Relaxed surfaces of AgI (C2/c)

Miller indices refer to the conventional cell with roughly a = 32.3 Å, b = 4.3 Å, c = 8.6 Å, beta = 97.6°. A slab's termination, or an adsorbate's site, needn't be the most stable one. Unless it was free, the lattice is the bulk crystal's, which may come from another functional.

A (100) slab (10 Ag and 10 I atoms), relaxed in r2SCAN+rVV10:
20
Lattice="4.3253 0 0 0 8.5814 0 0 0 28.5236" pbc="T T F"
I 2.139 2.147 7.174
I 2.187 6.438 7.174
Ag 2.162 0.002 9.121
Ag 4.305 2.147 9.098
Ag 2.163 4.292 9.121
Ag 0.021 6.438 9.098
I 4.325 0.002 11.038
I 0.001 4.292 11.038
Ag 0 0.002 14.262
I 2.572 2.147 14.262
Ag 0 4.293 14.262
I 1.753 6.438 14.262
I 0.001 0.002 17.486
I 4.325 4.293 17.486
Ag 2.163 0.002 19.403
Ag 4.305 2.148 19.425
Ag 2.162 4.293 19.403
Ag 0.021 6.438 19.425
I 2.139 2.148 21.349
I 2.187 6.438 21.349
